Relaxed structures from a DFT study of these cases:
- tricarbonyl(trimethylenemethane)ruthenium adsorbed on a full inhibitor layer of acetic acid (bound by AcOH → C2H3O2* + ½ H2; 7.4 per nm²) on bare W(110)
- the reaction [C2H3O2]* + Ru(tmm)(CO)3 → [C2H3O2]Ru(tmm)(CO)2* + CO (Ru(tmm)(CO)3 = tricarbonyl(trimethylenemethane)ruthenium) at a full inhibitor layer of acetic acid (bound by AcOH → C2H3O2* + ½ H2; 7.4 per nm²) on bare W(110)
- the reaction Ru(tmm)(CO)3 → C7H5O3Ru* + H* (by C-H scission; Ru(tmm)(CO)3 = tricarbonyl(trimethylenemethane)ruthenium) at a full inhibitor layer of acetic acid (bound by AcOH → C2H3O2* + ½ H2; 7.4 per nm²) on bare W(110)
- the reaction Ru(tmm)(CO)3 → Ru(tmm)(CO)2* + CO* (Ru(tmm)(CO)3 = tricarbonyl(trimethylenemethane)ruthenium) at a full inhibitor layer of acetic acid (bound by AcOH → C2H3O2* + ½ H2; 7.4 per nm²) on bare W(110)
- tricarbonyl(trimethylenemethane)ruthenium adsorbed on a full inhibitor layer of acetic acid (bound by AcOH → C2H3O2* + ½ H2; 7.4 per nm²), less one molecule per cell, on bare W(110)
- the reaction Ru(tmm)(CO)3 → Ru(tmm)(CO)2* + CO* (Ru(tmm)(CO)3 = tricarbonyl(trimethylenemethane)ruthenium) at a full inhibitor layer of acetic acid (bound by AcOH → C2H3O2* + ½ H2; 7.4 per nm²), less one molecule per cell, on bare W(110)
- the reaction [C2H3O2]* + Ru(tmm)(CO)3 → [C2H3O2]Ru(tmm)(CO)2* + CO (Ru(tmm)(CO)3 = tricarbonyl(trimethylenemethane)ruthenium) at a full inhibitor layer of acetic acid (bound by AcOH → C2H3O2* + ½ H2; 7.4 per nm²), less one molecule per cell, on bare W(110)
- the reaction Ru(tmm)(CO)3 → C7H5O3Ru* + H* (by C-H scission; Ru(tmm)(CO)3 = tricarbonyl(trimethylenemethane)ruthenium) at a full inhibitor layer of acetic acid (bound by AcOH → C2H3O2* + ½ H2; 7.4 per nm²), less one molecule per cell, on bare W(110)

They can include metastable forms and reference structures, such as a clean host or a free molecule. Learned potentials proposed many of the starting structures, and made any amorphous part.

A slab (C27H36O23RuW84), relaxed in r2SCAN+rVV10 with the first 42 atoms held:
171
Lattice="12.9382 0 0 -5.9863 11.47 0 0 0 30" pbc="T T F"
W 3.862 0.273 6
W 11.586 0.819 6
W 6.373 1.365 6
W 1.159 1.912 6
W 8.883 2.458 6
W 3.669 3.004 6
W -1.545 3.55 6
W 6.179 4.096 6
W 0.965 4.643 6
W 8.69 5.189 6
W 3.476 5.735 6
W -1.738 6.281 6
W 5.986 6.827 6
W 0.772 7.374 6
W 8.497 7.92 6
W 3.283 8.466 6
W -1.931 9.012 6
W 5.793 9.558 6
W 0.579 10.104 6
W -4.635 10.651 6
W 3.09 11.197 6
W 0 0 8.235
W 7.724 0.546 8.235
W 2.51 1.092 8.235
W 10.235 1.639 8.235
W 5.021 2.185 8.235
W -0.193 2.731 8.235
W 7.531 3.277 8.235
W 2.317 3.823 8.235
W 10.042 4.37 8.235
W 4.828 4.916 8.235
W -0.386 5.462 8.235
W 7.338 6.008 8.235
W 2.124 6.554 8.235
W -3.09 7.101 8.235
W 4.635 7.647 8.235
W -0.579 8.193 8.235
W 7.145 8.739 8.235
W 1.931 9.285 8.235
W -3.283 9.832 8.235
W 4.441 10.378 8.235
W -0.772 10.924 8.235
W 8.89 2.457 10.447
W 3.673 3.004 10.444
W 3.089 11.188 10.443
W 3.856 0.275 10.477
W 11.587 0.812 10.46
W 6.373 1.363 10.472
W 1.155 1.917 10.472
W -1.548 3.554 10.453
W 6.184 4.086 10.451
W 0.971 4.638 10.46
W 8.685 5.198 10.457
W 3.476 5.729 10.453
W -1.734 6.288 10.461
W 5.982 6.837 10.471
W 0.768 7.37 10.475
W 8.496 7.923 10.476
W 3.28 8.46 10.465
W -1.941 9.016 10.475
W 5.79 9.559 10.471
W 0.572 10.105 10.464
W -4.631 10.642 10.495
W 10.221 1.652 12.637
W 7.533 3.277 12.644
W 10.047 4.363 12.638
W 4.822 4.897 12.636
W 12.838 0.044 12.69
W 7.764 0.534 12.656
W 2.56 1.139 12.661
W 5.038 2.188 12.682
W -0.175 2.764 12.665
W 2.324 3.846 12.68
W -0.413 5.475 12.668
W 7.365 5.982 12.659
W 2.097 6.55 12.668
W -3.105 7.112 12.678
W 4.649 7.62 12.666
W -0.607 8.185 12.684
W 1.958 9.259 12.65
W 4.427 10.361 12.677
W -0.712 10.902 12.671
W 7.151 8.749 12.769
W -3.25 9.824 12.757
H -4.414 11.198 13.423
H 6.478 8.104 14.445
O 7.66 0.363 14.732
O 10.207 1.915 14.719
O 0.046 2.92 14.739
O 7.359 3.183 14.701
O 2.114 3.757 14.748
O 10.003 4.131 14.722
O 4.869 5.04 14.681
O -0.49 5.684 14.726
O -3.303 6.891 14.74
O 1.968 9.031 14.719
O 4.569 10.541 14.734
O -0.365 10.947 14.738
O 12.5 0.185 14.784
O 2.761 1.016 14.764
O 5.3 2.339 14.763
O 7.59 6.002 14.762
O 2.046 6.805 14.761
O 4.603 7.24 14.807
O -0.685 7.904 14.771
C 7.256 8.93 14.761
O -2.92 10.266 14.829
C 6.321 2.826 15.33
C 10.073 3.021 15.32
C 1.09 3.308 15.341
C 4.666 6.097 15.344
C -0.677 6.775 15.344
C 2.039 7.932 15.34
C 5.483 11.181 15.334
C 0.697 11.294 15.33
C 8.631 6.419 15.351
C -2.9 11.416 15.362
C 7.219 9.061 16.1
H 5.215 8.415 16.639
H -4.879 11.01 16.573
H 4.38 0.863 16.717
C 3.574 0.134 16.767
C 6.355 2.997 16.815
C 10.006 3.012 16.815
C 1.107 3.232 16.835
C 4.458 5.867 16.81
C 8.711 6.353 16.841
C -0.877 6.694 16.824
C 2.131 8.005 16.831
C 0.813 11.046 16.802
C 5.234 11.434 16.788
H 10.239 0.413 16.908
H 3.623 5.168 16.904
H 6.739 3.992 17.033
C 6.231 8.416 17.03
C -4.956 10 16.972
H -1.386 5.762 17.06
H 9.612 5.825 17.132
H 3.02 8.581 17.098
H 0.207 10.184 17.07
H 1.857 10.882 17.061
H 11.975 0.612 17.222
H 9.398 2.177 17.159
H 0.66 2.291 17.158
H 11.013 2.893 17.223
H 2.126 3.303 17.21
H 9.578 3.936 17.185
H 0.511 4.05 17.248
H 5.338 5.378 17.221
H 8.794 7.364 17.241
H -1.449 7.548 17.182
H 1.272 8.537 17.23
H -3.966 9.638 17.244
H -2.059 10.672 17.196
H 7.064 2.294 17.252
H 5.372 2.862 17.26
H 7.842 5.861 17.268
H 0.085 6.671 17.334
H 2.184 7.017 17.274
H 6.483 7.408 17.346
H 5.091 10.442 17.28
H 6.423 0.423 17.374
H 2.787 0.557 17.393
H 4.265 6.768 17.371
Ru 6.527 9.911 18.552
C 7.637 8.748 19.428
C 0.235 0.023 19.498
C 4.939 9.435 19.596
O 0.719 0.928 20.006
O 8.335 8.004 19.957
O 4.029 9.037 20.166

A slab (C20H30O20W84), relaxed in r2SCAN+rVV10 with the first 42 atoms held:
154
Lattice="12.9382 0 0 -5.9863 11.47 0 0 0 25" pbc="T T F"
W 3.862 0.273 6
W 11.586 0.819 6
W 6.373 1.365 6
W 1.159 1.912 6
W 8.883 2.458 6
W 3.669 3.004 6
W -1.545 3.55 6
W 6.179 4.096 6
W 0.965 4.643 6
W 8.69 5.189 6
W 3.476 5.735 6
W -1.738 6.281 6
W 5.986 6.827 6
W 0.772 7.374 6
W 8.497 7.92 6
W 3.283 8.466 6
W -1.931 9.012 6
W 5.793 9.558 6
W 0.579 10.104 6
W -4.635 10.651 6
W 3.09 11.197 6
W 0 0 8.235
W 7.724 0.546 8.235
W 2.51 1.092 8.235
W 10.235 1.639 8.235
W 5.021 2.185 8.235
W -0.193 2.731 8.235
W 7.531 3.277 8.235
W 2.317 3.823 8.235
W 10.042 4.37 8.235
W 4.828 4.916 8.235
W -0.386 5.462 8.235
W 7.338 6.008 8.235
W 2.124 6.554 8.235
W -3.09 7.101 8.235
W 4.635 7.647 8.235
W -0.579 8.193 8.235
W 7.145 8.739 8.235
W 1.931 9.285 8.235
W -3.283 9.832 8.235
W 4.441 10.378 8.235
W -0.772 10.924 8.235
W 3.859 0.273 10.47
W 11.592 0.817 10.47
W 6.377 1.364 10.484
W 1.155 1.918 10.473
W 8.888 2.456 10.466
W 3.67 3.005 10.459
W -1.552 3.548 10.467
W 6.18 4.088 10.467
W 0.965 4.639 10.468
W 8.683 5.189 10.462
W 3.477 5.735 10.468
W -1.736 6.283 10.464
W 5.973 6.812 10.451
W 0.771 7.37 10.479
W 8.495 7.923 10.457
W 3.278 8.464 10.464
W -1.929 9.015 10.454
W 5.798 9.562 10.463
W 0.578 10.108 10.465
W -4.62 10.671 10.454
W 3.093 11.193 10.458
W 7.154 8.75 12.536
W 12.93 -0.001 12.681
W 7.736 0.534 12.686
W 2.527 1.077 12.68
W 10.219 1.647 12.676
W 5.012 2.199 12.685
W -0.18 2.725 12.68
W 7.512 3.293 12.673
W 2.317 3.836 12.685
W 10.035 4.36 12.671
W 4.812 4.937 12.681
W -0.414 5.468 12.666
W 7.345 6.013 12.657
W 2.115 6.55 12.673
W -3.11 7.114 12.656
W 4.676 7.654 12.663
W -0.592 8.191 12.682
W 1.958 9.267 12.666
W -3.293 9.83 12.686
W 4.449 10.368 12.683
W -0.755 10.9 12.664
O 7.299 3.224 14.744
O -0.472 5.681 14.74
O -3.297 7.012 14.736
O 1.97 9.03 14.739
O -0.552 10.966 14.729
O 7.5 0.337 14.773
O 2.518 0.82 14.758
O 10.24 1.899 14.752
O 5.232 2.385 14.768
O 0.045 2.854 14.762
O 2.108 3.707 14.751
O 9.991 4.116 14.755
O 4.884 5.228 14.75
O 7.531 6.302 14.759
O 2.14 6.807 14.767
O 4.793 7.459 14.767
O -0.663 7.904 14.765
O -3.293 10.065 14.764
O 4.625 10.505 14.754
O 6.723 11.262 14.779
C 8.571 6.728 15.342
C -0.652 6.778 15.344
C 2.098 7.932 15.349
C 0.499 11.311 15.344
C 6.25 2.858 15.352
C 10.098 3.005 15.35
C 1.087 3.267 15.352
C 4.883 6.339 15.354
C 5.655 10.906 15.362
C -3.358 11.181 15.358
C 6.252 2.99 16.843
C 10.082 2.992 16.846
C 1.106 3.239 16.848
C 5.013 6.308 16.844
C -0.87 6.706 16.824
C 8.507 6.97 16.82
C 2.218 7.993 16.84
C 0.499 11.103 16.826
C 5.627 10.922 16.86
C -3.322 11.181 16.854
H -1.679 6 17.018
H 7.628 7.576 17.044
H 0.134 10.097 17.026
H 6.609 3.984 17.108
H 5.999 5.923 17.095
H 3.047 8.655 17.093
H 12.112 0.345 17.235
H 3.005 0.677 17.224
H 9.674 2.049 17.207
H 0.768 2.264 17.201
H 11.11 3.083 17.207
H 2.109 3.445 17.217
H 9.502 3.831 17.227
H 0.415 3.995 17.229
H -3.538 7.486 17.159
H -1.12 7.684 17.229
H 6.165 10.048 17.24
H -2.675 10.381 17.208
H 4.599 10.885 17.214
H -4.333 10.999 17.23
H 1.495 11.239 17.243
H 5.785 0.326 17.295
H 6.955 2.273 17.271
H 5.257 2.826 17.251
H 4.275 5.623 17.265
H 0.027 6.323 17.314
H 2.381 7.005 17.262
H 4.898 7.301 17.271
H 1.314 8.426 17.266
H 8.401 6.023 17.356

A slab (C27H36O23RuW84), relaxed in r2SCAN+rVV10 with the first 42 atoms held:
171
Lattice="12.9382 0 0 -5.9863 11.47 0 0 0 30" pbc="T T F"
W 3.862 0.273 6
W 11.586 0.819 6
W 6.373 1.365 6
W 1.159 1.912 6
W 8.883 2.458 6
W 3.669 3.004 6
W -1.545 3.55 6
W 6.179 4.096 6
W 0.965 4.643 6
W 8.69 5.189 6
W 3.476 5.735 6
W -1.738 6.281 6
W 5.986 6.827 6
W 0.772 7.374 6
W 8.497 7.92 6
W 3.283 8.466 6
W -1.931 9.012 6
W 5.793 9.558 6
W 0.579 10.104 6
W -4.635 10.651 6
W 3.09 11.197 6
W 0 0 8.235
W 7.724 0.546 8.235
W 2.51 1.092 8.235
W 10.235 1.639 8.235
W 5.021 2.185 8.235
W -0.193 2.731 8.235
W 7.531 3.277 8.235
W 2.317 3.823 8.235
W 10.042 4.37 8.235
W 4.828 4.916 8.235
W -0.386 5.462 8.235
W 7.338 6.008 8.235
W 2.124 6.554 8.235
W -3.09 7.101 8.235
W 4.635 7.647 8.235
W -0.579 8.193 8.235
W 7.145 8.739 8.235
W 1.931 9.285 8.235
W -3.283 9.832 8.235
W 4.441 10.378 8.235
W -0.772 10.924 8.235
W 3.684 2.994 10.437
W 0.953 4.648 10.434
W 3.855 0.271 10.47
W 11.59 0.818 10.472
W 6.375 1.361 10.479
W 1.159 1.919 10.461
W 8.887 2.453 10.466
W -1.554 3.551 10.463
W 6.184 4.092 10.465
W 8.684 5.196 10.461
W 3.479 5.732 10.458
W -1.735 6.281 10.464
W 5.982 6.832 10.467
W 0.773 7.371 10.482
W 8.497 7.923 10.46
W 3.279 8.466 10.469
W -1.931 9.009 10.454
W 5.796 9.566 10.483
W 0.577 10.104 10.466
W -4.63 10.654 10.474
W 3.091 11.195 10.451
W 2.335 3.822 12.618
W -0.002 0.062 12.674
W 7.731 0.529 12.682
W 2.557 1.086 12.697
W 10.197 1.627 12.68
W 5.03 2.184 12.669
W -0.18 2.751 12.671
W 7.517 3.291 12.664
W 10.031 4.361 12.662
W 4.834 4.925 12.674
W -0.405 5.45 12.669
W 7.342 6.023 12.667
W 2.113 6.545 12.687
W -3.112 7.112 12.657
W 4.645 7.614 12.658
W -0.594 8.18 12.684
W 7.098 8.804 12.69
W 1.963 9.266 12.669
W -3.297 9.827 12.687
W 4.475 10.36 12.704
W -0.749 10.888 12.661
C 2.403 3.816 14.62
O 7.511 0.339 14.749
O 5.242 2.342 14.748
O -0.194 2.587 14.738
O 7.296 3.212 14.748
O 9.962 4.115 14.732
O 4.945 5.154 14.738
O -0.495 5.65 14.722
O -3.33 7.022 14.727
O 1.957 9.038 14.741
O -3.247 10.049 14.746
O -0.526 10.938 14.732
O 0.01 0.375 14.773
O 2.679 0.807 14.768
O 10.116 1.888 14.753
O 7.528 6.236 14.754
O 2.09 6.816 14.766
O 4.69 7.361 14.768
O -0.682 7.871 14.768
O 6.795 9.068 14.763
O 4.811 10.149 14.759
C 6.235 2.857 15.335
C 9.985 3.004 15.338
C -0.684 6.738 15.339
C 8.551 6.7 15.34
C 5.815 9.637 15.341
C 0.528 11.293 15.336
C -0.073 1.494 15.36
C 4.821 6.25 15.356
C 2.041 7.936 15.355
C -3.21 11.158 15.352
O 2.444 3.811 15.779
C 9.838 3.031 16.823
C 6.124 3.108 16.814
C -0.933 6.636 16.81
C 8.505 6.899 16.821
C 2.077 7.978 16.849
C 5.856 9.712 16.835
C -3.027 11.123 16.835
C 0.585 11.09 16.813
C -0.045 1.546 16.854
C 4.815 6.189 16.851
H 6.491 4.11 17.012
H -1.809 6.003 16.957
H 5.086 3.005 17.117
H 8.965 3.63 17.077
H 7.522 7.262 17.112
H -3.672 7.613 17.125
H 0.125 10.133 17.056
H 6.823 10.104 17.149
H -2.128 10.551 17.059
H 3.042 0.662 17.233
H 0.719 0.879 17.245
H 11.93 1.21 17.243
H 9.724 2.025 17.219
H 0.147 2.565 17.182
H 4.155 5.381 17.168
H 5.82 5.963 17.21
H 1.137 8.378 17.224
H 2.866 8.66 17.17
H 5.052 10.34 17.212
H 1.615 11.115 17.161
H 5.996 0.391 17.329
H 6.779 2.367 17.338
H 10.711 3.509 17.274
H 8.687 5.951 17.334
H -0.09 6.14 17.293
H 2.232 6.985 17.262
H 4.493 7.127 17.286
H -1.108 7.613 17.254
H 5.762 8.71 17.254
H -3.866 10.601 17.301
H 4.313 1.298 19.051
H 4.195 3.788 19.285
O 8.957 0.482 19.449
C 8.151 1.303 19.392
Ru 6.815 2.627 19.466
C 8.019 4.067 19.624
O 8.742 4.941 19.829
C 5.039 1.29 19.857
C 4.928 3.71 20.082
H 5.29 0.319 20.265
C 5.157 2.442 20.686
H 5.097 4.606 20.665
C 6.325 2.413 21.539
H 6.629 1.466 21.967
H 6.549 3.288 22.138

A slab (C27H36O23RuW84), relaxed in r2SCAN+rVV10 with the first 42 atoms held:
171
Lattice="12.9382 0 0 -5.9863 11.47 0 0 0 30" pbc="T T F"
W 3.862 0.273 6
W 11.586 0.819 6
W 6.373 1.365 6
W 1.159 1.912 6
W 8.883 2.458 6
W 3.669 3.004 6
W -1.545 3.55 6
W 6.179 4.096 6
W 0.965 4.643 6
W 8.69 5.189 6
W 3.476 5.735 6
W -1.738 6.281 6
W 5.986 6.827 6
W 0.772 7.374 6
W 8.497 7.92 6
W 3.283 8.466 6
W -1.931 9.012 6
W 5.793 9.558 6
W 0.579 10.104 6
W -4.635 10.651 6
W 3.09 11.197 6
W 0 0 8.235
W 7.724 0.546 8.235
W 2.51 1.092 8.235
W 10.235 1.639 8.235
W 5.021 2.185 8.235
W -0.193 2.731 8.235
W 7.531 3.277 8.235
W 2.317 3.823 8.235
W 10.042 4.37 8.235
W 4.828 4.916 8.235
W -0.386 5.462 8.235
W 7.338 6.008 8.235
W 2.124 6.554 8.235
W -3.09 7.101 8.235
W 4.635 7.647 8.235
W -0.579 8.193 8.235
W 7.145 8.739 8.235
W 1.931 9.285 8.235
W -3.283 9.832 8.235
W 4.441 10.378 8.235
W -0.772 10.924 8.235
W 5.974 6.81 10.45
W 3.855 0.274 10.47
W 11.593 0.815 10.471
W 6.372 1.367 10.483
W 1.153 1.918 10.476
W 8.886 2.456 10.466
W 3.663 3.01 10.464
W -1.559 3.532 10.459
W 6.178 4.088 10.467
W 0.961 4.645 10.475
W 8.685 5.186 10.463
W 3.476 5.737 10.471
W -1.729 6.285 10.463
W 0.781 7.387 10.468
W 8.502 7.92 10.458
W 3.279 8.464 10.464
W -1.922 9.013 10.461
W 5.801 9.56 10.463
W 0.573 10.108 10.469
W -4.619 10.672 10.454
W 3.093 11.195 10.456
W 7.162 8.745 12.53
W -0.402 5.472 12.569
W 12.93 0.001 12.688
W 7.734 0.539 12.685
W 2.525 1.072 12.69
W 10.22 1.644 12.678
W 5.004 2.205 12.686
W -0.186 2.723 12.688
W 7.508 3.293 12.675
W 2.308 3.842 12.699
W 10.041 4.353 12.672
W 4.81 4.941 12.685
W 7.346 6.008 12.654
W 2.104 6.555 12.69
W -3.091 7.105 12.662
W 4.678 7.653 12.662
W -0.596 8.18 12.74
W 1.954 9.269 12.658
W -3.292 9.83 12.681
W 4.454 10.367 12.681
W -0.76 10.913 12.662
O 10.229 1.884 14.746
O 7.291 3.224 14.739
O 4.891 5.236 14.747
O 7.529 6.315 14.742
O -3.3 7.017 14.714
O 2.002 9.062 14.711
O -3.28 10.04 14.742
O 4.627 10.501 14.745
O -0.559 11.008 14.708
O 7.501 0.342 14.759
O 2.537 0.79 14.767
O 5.223 2.396 14.761
O 0.037 2.878 14.774
O 2.122 3.664 14.763
O 9.962 4.095 14.752
O 2.156 6.842 14.768
O 4.806 7.464 14.756
O -0.694 8.117 14.783
O 6.723 11.256 14.775
H -1.113 5.575 14.882
C 8.56 6.767 15.324
C 2.146 7.976 15.343
C 0.497 11.32 15.336
C 6.241 2.864 15.352
C 10.063 2.984 15.352
C 1.11 3.206 15.371
C 4.898 6.348 15.353
C 5.652 10.906 15.363
C -3.319 11.146 15.36
H 0.403 5.739 15.822
C -0.666 5.966 15.811
C -0.839 7.451 15.866
H -1.155 5.482 16.656
C 6.241 2.989 16.841
C 10.004 2.957 16.843
C 5.042 6.323 16.84
C 8.492 7.118 16.77
C 2.305 8.063 16.818
C -3.22 11.108 16.849
C 0.503 11.069 16.804
C 1.173 3.04 16.853
H 7.776 7.936 16.893
C 5.614 10.944 16.856
O -1.066 8.043 16.951
H 3.07 8.808 17.046
H 0.101 10.069 16.976
H 1.02 1.985 17.088
H 6.656 3.956 17.119
H 6.018 5.909 17.081
H -3.467 7.441 17.112
H -2.573 10.284 17.149
H 12.127 0.354 17.223
H 3.137 0.588 17.231
H 9.527 2.036 17.173
H 5.238 2.876 17.244
H 11.024 2.968 17.24
H 2.134 3.37 17.237
H 9.473 3.827 17.224
H 2.562 7.102 17.244
H 4.586 10.945 17.211
H 1.505 11.164 17.218
H 5.812 0.291 17.306
H 6.897 2.228 17.268
H 0.378 3.612 17.334
H 4.289 5.665 17.277
H 4.961 7.321 17.261
H 1.371 8.403 17.264
H 6.121 10.059 17.254
H -4.217 10.932 17.266
H 8.13 6.278 17.365
H 9.848 5.775 18.581
O 1.562 5.534 19.04
C 0.682 6.28 18.952
Ru -0.787 7.428 19.084
H -3.564 8.215 19.098
C -2.334 5.807 19.352
C 8.819 0.742 19.529
C 0.198 8.967 19.515
H -1.932 4.849 19.662
C -2.791 8.151 19.853
O 0.787 9.868 19.932
O 8.081 1.43 20.029
C -2.357 6.87 20.306
H -2.726 8.988 20.538
C -1.189 6.913 21.146
H -0.75 5.977 21.469
H -1.082 7.738 21.84

A slab (C26H36O22RuW84), relaxed in r2SCAN+rVV10 with the first 42 atoms held:
169
Lattice="12.9382 0 0 -5.9863 11.47 0 0 0 30" pbc="T T F"
W 3.862 0.273 6
W 11.586 0.819 6
W 6.373 1.365 6
W 1.159 1.912 6
W 8.883 2.458 6
W 3.669 3.004 6
W -1.545 3.55 6
W 6.179 4.096 6
W 0.965 4.643 6
W 8.69 5.189 6
W 3.476 5.735 6
W -1.738 6.281 6
W 5.986 6.827 6
W 0.772 7.374 6
W 8.497 7.92 6
W 3.283 8.466 6
W -1.931 9.012 6
W 5.793 9.558 6
W 0.579 10.104 6
W -4.635 10.651 6
W 3.09 11.197 6
W 0 0 8.235
W 7.724 0.546 8.235
W 2.51 1.092 8.235
W 10.235 1.639 8.235
W 5.021 2.185 8.235
W -0.193 2.731 8.235
W 7.531 3.277 8.235
W 2.317 3.823 8.235
W 10.042 4.37 8.235
W 4.828 4.916 8.235
W -0.386 5.462 8.235
W 7.338 6.008 8.235
W 2.124 6.554 8.235
W -3.09 7.101 8.235
W 4.635 7.647 8.235
W -0.579 8.193 8.235
W 7.145 8.739 8.235
W 1.931 9.285 8.235
W -3.283 9.832 8.235
W 4.441 10.378 8.235
W -0.772 10.924 8.235
W 5.974 6.809 10.45
W 3.855 0.275 10.469
W 11.593 0.815 10.47
W 6.372 1.366 10.484
W 1.152 1.918 10.476
W 8.887 2.455 10.466
W 3.663 3.01 10.463
W -1.559 3.532 10.459
W 6.178 4.088 10.467
W 0.961 4.645 10.476
W 8.685 5.186 10.463
W 3.476 5.737 10.471
W -1.729 6.286 10.463
W 0.781 7.387 10.468
W 8.502 7.92 10.458
W 3.28 8.464 10.464
W -1.922 9.013 10.461
W 5.801 9.56 10.462
W 0.572 10.108 10.469
W -4.62 10.673 10.454
W 3.093 11.195 10.455
W 7.162 8.744 12.529
W -0.4 5.473 12.568
W 12.931 0 12.687
W 7.735 0.538 12.684
W 2.525 1.071 12.69
W 10.219 1.644 12.68
W 5.003 2.205 12.684
W -0.187 2.719 12.686
W 7.507 3.292 12.673
W 2.307 3.842 12.698
W 10.04 4.351 12.672
W 4.811 4.942 12.685
W 7.347 6.007 12.654
W 2.104 6.555 12.69
W -3.089 7.104 12.661
W 4.679 7.652 12.66
W -0.595 8.181 12.742
W 1.954 9.269 12.657
W -3.291 9.83 12.68
W 4.455 10.37 12.677
W -0.76 10.914 12.662
O 10.224 1.881 14.75
O 7.289 3.226 14.736
O 4.893 5.239 14.747
O 7.532 6.316 14.743
O -3.296 7.016 14.713
O 2.008 9.066 14.709
O -3.28 10.037 14.741
O 4.628 10.497 14.744
O -0.56 11.012 14.707
O 7.5 0.344 14.76
O 2.536 0.788 14.767
O 5.221 2.401 14.759
O 0.036 2.87 14.772
O 2.12 3.656 14.763
O 9.96 4.093 14.751
O 2.163 6.846 14.765
O 4.81 7.467 14.753
O -0.688 8.12 14.788
O 6.726 11.25 14.775
H -1.161 5.575 14.892
C 6.237 2.871 15.349
C 8.564 6.765 15.324
C 2.152 7.98 15.341
C 0.495 11.327 15.337
C 10.061 2.983 15.354
C 1.11 3.194 15.369
C 4.901 6.352 15.352
C 5.654 10.901 15.361
C -3.32 11.143 15.359
H 0.409 5.73 15.739
C -0.658 5.959 15.794
C -0.825 7.444 15.866
H -1.099 5.472 16.663
C 1.175 3.017 16.849
C 6.235 3.009 16.836
C 10.006 2.964 16.846
C 5.044 6.33 16.839
C 8.501 7.111 16.772
C 2.311 8.067 16.815
C -3.221 11.103 16.848
C 0.493 11.087 16.808
H 7.789 7.933 16.899
C 5.617 10.935 16.855
O -1.044 8.025 16.959
H 3.087 8.8 17.042
H 0.108 10.081 16.983
H 1.004 1.965 17.079
H 6.651 3.978 17.105
H 6.024 5.925 17.081
H -3.456 7.428 17.114
H -2.57 10.281 17.147
H 12.118 0.352 17.223
H 3.131 0.584 17.233
H 9.516 2.054 17.188
H 5.23 2.902 17.239
H 11.028 2.965 17.237
H 2.142 3.33 17.234
H 9.491 3.845 17.222
H 2.552 7.103 17.246
H 4.587 10.922 17.206
H 1.486 11.208 17.235
H 5.78 0.3 17.295
H 6.89 2.253 17.27
H 0.392 3.6 17.336
H 4.297 5.667 17.277
H 4.957 7.328 17.259
H 1.382 8.425 17.257
H 6.135 10.056 17.251
H -4.217 10.921 17.266
H 8.135 6.272 17.364
H 9.841 5.779 18.591
C 0.688 6.232 18.942
O 1.564 5.479 19.01
Ru -0.766 7.396 19.09
H -3.526 8.228 19.102
C -2.337 5.801 19.359
C 0.255 8.909 19.534
H -1.95 4.837 19.67
C -2.756 8.152 19.86
O 0.876 9.783 19.962
C -2.343 6.865 20.312
H -2.677 8.99 20.542
C -1.173 6.888 21.151
H -0.751 5.945 21.476
H -1.05 7.713 21.844
